Relaxed surfaces of Ta4O (I4/mmm)

Miller indices refer to the conventional cell with roughly a = 4.5 Å, c = 7.4 Å. A slab's termination, or an adsorbate's site, needn't be the most stable one. Unless it was free, the lattice is the bulk crystal's, which may come from another functional.

A (111) slab (8 O and 32 Ta atoms), relaxed in PBEsol:
40
Lattice="6.3631 0 0 -3.1816 8.1061 0 0 0 26.4413" pbc="T T F"
O 0 6.739 7.391
Ta 0 1.793 7.656
Ta -1.571 7.701 8.227
Ta 1.571 7.701 8.227
O 3.182 3.455 8.357
Ta 0 5.293 8.926
Ta 3.182 5.445 8.924
Ta 1.593 2.862 9.466
Ta 4.77 2.862 9.466
Ta 0 0.356 10.262
Ta 3.182 0.5 10.355
Ta -1.628 6.272 11.039
Ta 1.628 6.272 11.039
O 0 2.221 11.095
Ta 3.182 3.722 11.723
Ta 0 4.137 11.772
Ta 1.588 1.574 12.473
Ta 4.775 1.574 12.473
O 3.182 5.627 12.515
Ta 0 7.114 13.146
Ta 3.182 7.532 13.295
O 3.182 0.913 13.927
Ta -1.588 4.966 13.968
Ta 1.588 4.966 13.968
Ta 0 2.403 14.67
Ta 3.182 2.818 14.718
O 0 4.319 15.347
Ta 1.628 0.267 15.402
Ta 4.735 0.267 15.402
Ta 3.182 6.04 16.086
Ta 0 6.184 16.18
Ta 1.593 3.678 16.976
Ta 4.77 3.678 16.976
Ta 3.182 1.095 17.517
Ta 0 1.247 17.516
O 3.182 3.085 18.084
Ta -1.61 6.945 18.214
Ta 1.61 6.945 18.214
Ta 0 4.746 18.785
O 3.182 7.907 19.051

A (114) slab (7 O and 28 Ta atoms), relaxed in PBEsol:
35
Lattice="6.3631 0 0 3.1816 7.3747 0 0 0 26.1577" pbc="T T F"
O 6.25 5.465 7.813
Ta 4.93 1.519 7.912
O 9.375 7.229 8.165
Ta 6.471 3.579 8.502
Ta 3.144 3.661 8.601
Ta 4.638 6.085 8.827
Ta 7.875 6.041 8.958
Ta 3.093 0.928 9.721
Ta 6.423 1.033 10.062
Ta 4.764 3.295 10.7
Ta 1.613 3.32 10.804
Ta 3.188 5.541 11.26
Ta 6.351 5.619 11.409
O 3.175 1.802 11.555
Ta 4.732 0.487 12.315
Ta 1.591 0.524 12.375
Ta 6.341 2.693 12.901
O 3.171 6.514 13.079
Ta 3.159 2.96 13.256
Ta 4.772 5.129 13.783
Ta 7.913 5.166 13.843
O 6.356 3.851 14.603
Ta 3.17 0.034 14.749
Ta 6.369 0.112 14.898
Ta 4.795 2.333 15.354
Ta 1.583 2.358 15.457
Ta 3.241 4.62 16.095
Ta 6.274 4.725 16.437
Ta 7.875 6.987 17.199
Ta 4.638 6.943 17.331
Ta 6.325 1.992 17.556
Ta 3.289 2.074 17.656
O 3.012 5.799 17.992
Ta 8.112 4.135 18.246
O 3.068 0.188 18.345

A (100) slab (6 O and 24 Ta atoms), relaxed in PBEsol:
30
Lattice="4.4994 0 0 0 7.4556 0 0 0 26.1485" pbc="T T F"
O 2.25 3.728 6.938
Ta 0 3.728 7.395
Ta 0 0 7.555
Ta 2.25 1.728 7.576
Ta 2.25 5.728 7.576
Ta 0 2.106 9.598
Ta 0 5.35 9.598
O 0 0 9.725
Ta 2.25 0 9.732
Ta 2.25 3.728 9.765
Ta 0 0 11.939
Ta 0 3.728 11.925
O 2.25 3.728 11.899
Ta 2.25 1.65 11.99
Ta 2.25 5.806 11.99
O 0 0 14.249
Ta 2.25 0 14.223
Ta 0 2.078 14.159
Ta 2.25 3.728 14.21
Ta 0 5.378 14.159
Ta 0 0 16.383
Ta 0 3.728 16.416
O 2.25 3.728 16.423
Ta 2.25 1.622 16.55
Ta 2.25 5.834 16.55
Ta 0 2 18.572
Ta 2.25 3.728 18.594
Ta 0 5.456 18.572
Ta 2.25 0 18.753
O 0 0 19.211

A (101) slab (8 O and 32 Ta atoms), relaxed in PBEsol:
40
Lattice="4.4994 0 0 0 8.7081 0 0 0 30.309" pbc="T T F"
O 0 8.282 6.847
Ta 0 1.333 7.578
Ta 2.25 2.683 8.457
Ta 0 7.435 8.603
O 2.25 4.505 9.233
Ta 0 4.479 9.383
Ta 2.25 0.18 9.5
Ta 0 1.662 10.341
Ta 2.25 6.222 10.379
Ta 2.25 3.202 11.249
Ta 0 7.564 11.406
Ta 0 4.605 12.094
Ta 2.25 0.235 12.232
Ta 0 2.02 13.183
O 2.25 2.068 13.155
Ta 2.25 6.331 13.213
O 0 6.334 13.259
Ta 2.25 3.771 14.325
Ta 0 8.141 14.324
Ta 0 5.203 15.148
Ta 2.25 0.885 15.161
Ta 0 2.317 15.984
Ta 2.25 6.654 15.985
Ta 2.25 4.068 17.126
Ta 0 8.465 17.096
O 2.25 8.462 17.05
O 0 4.019 17.154
Ta 0 5.853 18.077
Ta 2.25 1.483 18.215
Ta 2.25 7.231 18.903
Ta 0 2.886 19.06
Ta 0 8.574 19.93
Ta 2.25 4.426 19.968
Ta 0 5.908 20.809
Ta 2.25 1.609 20.926
O 0 1.583 21.076
Ta 2.25 7.361 21.706
Ta 0 3.405 21.852
Ta 2.25 4.754 22.731
O 2.25 6.513 23.462

A (103) slab (12 O and 48 Ta atoms), relaxed in PBEsol with the first 24 atoms held:
60
Lattice="8.0317 0 0 2.5206 8.6386 0 0 0 27.9525" pbc="T T F"
Ta 7.871 0.047 11.801
O 8.502 2.206 11.801
Ta 9.132 4.366 11.801
O 9.762 6.526 11.801
Ta 3.759 3.59 12.162
Ta 5.019 7.91 12.162
Ta 6.611 2.758 12.889
Ta 7.871 7.077 12.889
Ta 1.432 1.926 13.615
Ta 2.692 6.245 13.615
Ta 4.091 1.15 13.976
O 4.721 3.31 13.976
Ta 5.351 5.469 13.976
O 5.981 7.629 13.976
Ta 6.749 0.374 14.338
Ta 8.01 4.693 14.338
Ta 2.83 3.861 15.064
Ta 4.091 8.18 15.064
Ta 5.683 3.029 15.79
Ta 6.943 7.348 15.79
O 7.711 0.094 16.152
Ta 8.341 2.253 16.152
O 8.972 4.413 16.152
Ta 9.602 6.572 16.152
O 7.03 1.179 6.762
Ta 8.256 2.56 7.333
O 6.156 6.28 7.854
Ta 2.586 1.585 8.31
Ta 4.342 5.696 8.292
Ta 6.335 0.598 8.435
Ta 7.295 4.899 8.703
O 4.469 1.013 8.974
Ta 2.118 4.083 9.222
Ta 3.449 8.301 9.288
Ta 4.873 3.223 9.607
Ta 6.259 7.609 9.576
Ta 7.635 2.415 9.932
Ta 9.029 6.76 9.898
Ta 3.667 5.953 10.848
Ta 2.307 1.671 10.926
Ta 5.189 0.846 11.327
Ta 6.409 5.164 11.285
Ta 2.997 1.39 16.672
Ta 4.294 5.799 16.688
Ta 5.79 0.631 17.117
Ta 7.077 5.002 17.254
Ta 1.878 4.076 17.889
Ta 3.063 8.58 18.02
Ta 4.491 3.267 18.258
Ta 7.306 2.577 18.662
Ta 8.534 6.978 18.704
Ta 5.746 7.66 18.653
Ta 3.227 6.058 19.25
Ta 2.207 1.846 19.639
Ta 5.204 0.981 19.714
Ta 6.062 4.856 19.783
O 3.408 0.393 20.244
Ta 8.83 4.427 20.24
O 4.95 6.453 20.194
O 1.581 2.903 21.116
